Relaxed structures: Cc Cu2GeS3(010) on F-43m TiNiSn(110)

2 cells of Cu2GeS3(010) on 3 of TiNiSn(110), with [101] along [1-1-2]; the film is strained by −2.2% and −3.0% in the plane and +2.1% along its normal. The learned potential PET-MAD placed the film on the substrate, for up to three pairs of terminations. DFT then relaxed up to 6 Å on each side of the interface, with the rest of the substrate held and the rest of the film rigid, and the same atoms of each slab alone.

The interface (32 Cu, 16 Ge, 33 Ni, 48 S, 33 Sn and 33 Ti atoms), relaxed in r2SCAN+rVV10:
195
Lattice="4.1671 5.8931 0 -8.3341 5.8931 0 0 0 57.6" pbc="T T F"
Sn 0.001 2.871 6.689
Sn -4.166 8.764 6.689
Sn 0.001 8.764 6.689
Ni -2.083 4.353 6.964
Ni 2.085 4.353 6.964
Ti -4.166 5.792 6.976
Ti 0.001 5.792 6.976
Ni -2.083 10.246 6.964
Ti -4.166 11.685 6.976
Ni 0 1.463 8.912
Ti -2.081 2.945 8.881
Ni -4.167 7.356 8.912
Ni 0 7.356 8.912
Ti -6.248 8.838 8.881
Ti -2.081 8.838 8.881
Sn -6.25 5.905 8.951
Sn -2.083 5.905 8.951
Sn 2.084 5.905 8.951
Ti 0.001 0.003 11.01
Sn -4.167 2.948 10.988
Sn 0 2.948 10.988
Ni -2.083 4.418 11.007
Ni 2.084 4.418 11.007
Ti -4.166 5.896 11.01
Ti 0.001 5.896 11.01
Sn -4.167 8.841 10.988
Ni -2.083 10.311 11.007
Ni 0 1.473 13.073
Ti -2.083 2.947 13.073
Ti 2.084 2.947 13.073
Sn -6.251 5.893 13.073
Sn -2.083 5.893 13.073
Sn 2.083 5.893 13.073
Ni -4.167 7.366 13.073
Ni 0 7.366 13.073
Ti -2.083 8.84 13.073
Ti 0 0 15.156
Sn -4.167 2.947 15.156
Sn 0 2.947 15.156
Ni -6.251 4.42 15.156
Ni -2.084 4.42 15.156
Ni 2.083 4.42 15.156
Ti -4.167 5.893 15.156
Ti 0 5.893 15.156
Sn -4.167 8.84 15.156
Ni 0 1.473 17.24
Ti -2.083 2.947 17.24
Ti 2.084 2.947 17.24
Sn -6.251 5.893 17.24
Sn -2.083 5.893 17.24
Sn 2.083 5.893 17.24
Ni -4.167 7.366 17.24
Ni 0 7.366 17.24
Ti -2.083 8.84 17.24
Ti 0 0 19.323
Sn -4.167 2.947 19.323
Sn 0 2.947 19.323
Ni -6.251 4.42 19.323
Ni -2.084 4.42 19.323
Ni 2.083 4.42 19.323
Ti -4.167 5.893 19.323
Ti 0 5.893 19.323
Sn -4.167 8.84 19.323
Ni 0 1.473 21.407
Ti -2.083 2.947 21.407
Ti 2.084 2.947 21.407
Sn -6.251 5.893 21.407
Sn -2.083 5.893 21.407
Sn 2.083 5.893 21.407
Ni -4.167 7.366 21.407
Ni 0 7.366 21.407
Ti -2.083 8.84 21.407
Sn 0.009 2.941 23.466
Ni -6.241 4.426 23.519
Ni -2.075 4.402 23.462
Ni 2.09 4.415 23.47
Ti -8.309 5.888 23.502
Ti -4.183 5.886 23.493
Ti 0.012 5.886 23.469
Sn -4.154 8.839 23.486
Sn -0.001 8.831 23.5
Ti -2.033 2.91 25.539
Ti 2.056 2.933 25.52
Sn -2.056 5.871 25.505
Sn 2.081 5.922 25.529
Ni 0.04 1.457 25.556
Ni -4.138 7.357 25.559
Ni -0.008 7.358 25.6
Ti -2.081 8.812 25.6
Sn -6.212 5.868 25.672
Sn -4.152 3.047 27.546
Ni -2.017 4.321 27.53
Ni 2.056 4.506 27.534
Sn -4.231 8.958 27.477
Sn 0.101 2.98 27.617
Ti -0.037 0.051 27.737
Ti -3.916 5.954 27.727
Ni -2.093 10.277 27.743
Ti -0.091 5.904 27.752
S -2.04 5.753 29.208
Cu -1.335 2.111 29.48
Ge 2.127 5.679 29.455
S 0.587 7.518 29.627
S -5.289 7.679 29.618
Ge -5.122 5.361 29.805
S -3.208 11.029 29.89
Cu -3.424 8.802 30.061
S -0.128 2.138 31.501
S 2.03 4.909 31.543
Cu -6.23 8.564 31.505
Cu -2.218 5.633 31.564
Cu 0.006 8.399 31.596
S -4.256 4.745 31.732
S -2.197 7.882 31.702
Cu 4.076 5.802 31.904
Ge -1.109 2.632 33.429
Cu 1.063 5.648 33.441
S -1.084 4.935 33.478
Cu -5.208 5.67 33.512
S -5.377 7.9 33.498
Ge -3.273 8.492 33.507
S 0.968 7.876 33.552
S -3.146 10.803 33.591
S -0.037 1.962 35.403
S -4.282 4.984 35.429
S 1.968 4.984 35.429
S -2.12 7.855 35.403
Cu -6.245 8.63 35.448
Cu 0.006 8.63 35.448
Ge -2.178 5.558 35.471
Ge -4.262 11.451 35.471
Cu -1.058 2.704 37.281
S -1.113 4.948 37.29
Cu -3.141 8.597 37.281
S -3.196 10.842 37.29
Cu -5.225 5.651 37.361
Cu 1.026 5.651 37.361
S -5.279 7.895 37.352
S 0.972 7.895 37.352
S -0.112 2.035 39.214
S -4.208 4.909 39.241
S 2.042 4.908 39.241
Cu -2.082 5.679 39.19
S -2.195 7.928 39.214
Ge -6.342 8.505 39.174
Ge -0.092 8.505 39.174
Cu -4.166 11.572 39.19
Cu -1.036 2.737 41.148
S -1.157 4.984 41.13
S -5.245 7.856 41.103
S 1.005 7.855 41.103
Cu -3.12 8.63 41.148
S -3.24 10.877 41.13
Ge -5.304 5.558 41.171
Ge 0.947 5.558 41.171
S -4.238 4.948 42.99
S 2.013 4.948 42.99
Cu -6.267 8.597 42.981
Cu -0.016 8.597 42.981
S -0.07 2.002 43.052
Cu -2.1 5.651 43.061
S -2.154 7.895 43.052
Cu -4.183 11.544 43.061
Ge -1.133 2.611 44.874
S -1.083 4.909 44.941
Cu -5.208 5.679 44.89
Cu 1.043 5.679 44.89
S -5.321 7.928 44.914
S 0.93 7.928 44.914
Ge -3.217 8.505 44.874
S -3.167 10.802 44.941
S -0.057 1.968 46.817
S -4.285 5.003 46.847
S 1.966 5.003 46.847
S -2.141 7.861 46.817
Cu -6.256 8.642 46.824
Cu -0.005 8.642 46.824
Ge -2.17 5.561 46.861
Ge -4.254 11.454 46.861
S -1.095 4.943 48.666
S -3.178 10.836 48.666
Cu -1.057 2.655 48.778
S -5.328 7.887 48.761
S 0.923 7.887 48.761
Cu -3.14 8.548 48.778
Cu -5.14 5.582 48.891
Cu 1.111 5.582 48.891
Cu -2.513 5.942 50.026
Cu 3.737 5.942 50.026
Ge 1.664 3.017 50.144
Ge -0.42 8.911 50.144
S -0.152 2.091 50.82
S -2.236 7.984 50.82
S -4.284 4.989 50.937
S 1.967 4.989 50.937

The strained slab of Cc Cu2GeS3(010) alone (32 Cu, 16 Ge and 48 S atoms), relaxed in r2SCAN+rVV10:
96
Lattice="4.1671 5.8931 0 -8.3341 5.8931 0 0 0 34.56" pbc="T T F"
S -5.252 7.907 6.516
S 1.004 7.914 6.513
S -1.139 5.007 6.626
S -3.225 10.891 6.624
Cu -1.401 2.976 7.405
Ge -5.593 5.946 7.36
Ge 0.659 5.956 7.362
Cu -3.488 8.861 7.405
Cu 0.109 8.447 8.534
Cu -6.141 8.453 8.537
Cu -4.129 11.467 8.648
S -4.222 4.869 8.692
S 2.031 4.874 8.69
Cu -2.05 5.569 8.652
S -0.006 1.959 8.792
S -2.091 7.848 8.794
Ge -1.088 2.57 10.601
S -1.047 4.876 10.637
Cu -5.159 5.64 10.609
Cu 1.092 5.639 10.608
S -5.286 7.897 10.608
S 0.965 7.896 10.608
Ge -3.171 8.464 10.601
S -3.131 10.77 10.636
S 0.012 1.922 12.517
S -4.234 4.944 12.544
S 2.017 4.944 12.544
S -2.072 7.816 12.517
Ge -2.13 5.518 12.586
Cu -6.197 8.59 12.562
Cu 0.054 8.59 12.562
Ge -4.214 11.412 12.586
Cu -1.009 2.664 14.395
S -1.065 4.909 14.405
Cu -3.093 8.557 14.395
S -3.148 10.802 14.405
Cu -5.177 5.611 14.476
Cu 1.074 5.611 14.476
S -5.231 7.855 14.467
S 1.02 7.855 14.467
S -0.063 1.995 16.328
Cu -2.034 5.639 16.305
S -2.147 7.888 16.328
Ge -6.294 8.465 16.288
Ge -0.043 8.465 16.288
Cu -4.118 11.532 16.305
S -4.16 4.869 16.355
S 2.09 4.869 16.355
S -1.109 4.944 18.244
S -5.197 7.816 18.217
S 1.054 7.816 18.217
S -3.192 10.837 18.244
Cu -0.988 2.697 18.262
Ge -5.256 5.518 18.286
Ge 0.995 5.518 18.286
Cu -3.071 8.59 18.262
S -4.19 4.909 20.105
S 2.061 4.909 20.105
Cu -6.218 8.557 20.095
Cu 0.032 8.557 20.095
S -0.022 1.962 20.167
Cu -2.051 5.611 20.176
S -2.105 7.855 20.167
Cu -4.135 11.504 20.176
Ge -1.085 2.572 21.988
Cu -5.159 5.639 22.004
Cu 1.091 5.639 22.004
S -5.272 7.888 22.028
S 0.978 7.888 22.028
Ge -3.169 8.465 21.988
S -1.035 4.869 22.055
S -3.118 10.762 22.055
S -0.009 1.928 23.931
S -2.092 7.821 23.931
Cu -6.208 8.602 23.939
Cu 0.043 8.602 23.939
S -4.236 4.963 23.962
S 2.014 4.963 23.962
Ge -2.122 5.521 23.976
Ge -4.206 11.414 23.976
S -1.046 4.903 25.78
S -3.13 10.796 25.78
Cu -1.008 2.615 25.893
S -5.28 7.847 25.875
S 0.971 7.847 25.875
Cu -3.092 8.508 25.893
Cu -5.092 5.542 26.006
Cu 1.159 5.542 26.006
Cu -2.465 5.902 27.141
Cu 3.786 5.902 27.141
Ge 1.712 2.978 27.258
Ge -0.372 8.871 27.258
S -0.104 2.051 27.934
S -2.188 7.944 27.934
S -4.236 4.95 28.051
S 2.015 4.95 28.051
